Relaxed structures: SrGa6

One point defect at a time was put into SrGa6: Ga vacancy (5-fold site); Ga vacancy (3-fold site); B interstitial. The perfect cell has 28 atoms. Its lattice was held, and the atoms relaxed.

SrGa6 (P4/mmm), relaxed in PBEsol:
{"group": "P4/mmm", "cell": {"a": 4.281, "c": 7.782}, "sites": [["Ga", "2h", 0.5, 0.5, 0.1611], ["Ga", "4i", 0, 0.5, 0.3427], ["Sr", "1a", 0, 0, 0]]}

A neutral Ga vacancy (5-fold site) in SrGa6 (P4/mmm), 28-atom cell, relaxed in PBEsol:
{"group": "I4mm", "cell": {"a": 8.562, "c": 15.564}, "sites": [["Ga", "2a", 0, 0, 0.185], ["Ga", "2a", 0, 0, 0.6686], ["Ga", "2a", 0, 0, 0.8326], ["Ga", "4b", 0, 0.5, 0.1697], ["Ga", "4b", 0, 0.5, 0.3337], ["Ga", "8d", 0, 0.2234, 0.4149], ["Ga", "8d", 0, 0.2418, 0.0806], ["Ga", "8d", 0, 0.2522, 0.5748], ["Ga", "8d", 0, 0.2523, 0.9235], ["Sr", "8c", 0.2497, 0.2497, 0.2503]]}

A neutral Ga vacancy (3-fold site) in SrGa6 (P4/mmm), 28-atom cell, relaxed in PBEsol:
27
Lattice="0 8.5616 0 -8.5616 0 0 4.2808 4.2808 7.7818" pbc="T T T"
Sr -4.281 0.039 0.046
Sr -4.281 4.242 0.046
Sr 0 4.32 0.022
Sr 0 8.523 0.022
Ga -6.434 6.421 1.256
Ga -2.127 6.421 1.256
Ga -6.625 2.14 1.405
Ga -1.936 2.14 1.405
Ga -4.281 2.14 2.684
Ga -6.313 4.286 2.706
Ga -2.249 4.286 2.706
Ga -4.281 6.421 2.696
Ga 0 6.421 2.707
Ga -6.313 8.557 2.706
Ga -2.249 8.557 2.706
Ga 0 10.702 4.116
Ga -2.164 4.29 5.153
Ga 2.164 4.29 5.153
Ga -4.281 6.421 5.152
Ga 0 6.421 5.151
Ga -2.164 8.553 5.153
Ga 2.164 8.553 5.153
Ga -4.281 10.702 5.163
Ga -1.974 10.702 6.468
Ga 1.974 10.702 6.468
Ga -2.139 6.421 6.61
Ga 2.139 6.421 6.61

A neutral B interstitial in SrGa6 (P4/mmm), 28-atom cell, relaxed in PBEsol:
{"group": "I4/mmm", "cell": {"a": 8.562, "c": 15.564}, "sites": [["B", "2b", 0, 0, 0.5], ["Ga", "4e", 0, 0, 0.1653], ["Ga", "4e", 0, 0, 0.328], ["Ga", "8g", 0, 0.5, 0.1701], ["Ga", "16n", 0, 0.2486, 0.4201], ["Ga", "16n", 0, 0.2523, 0.0786], ["Sr", "8f", 0.25, 0.25, 0.25]]}
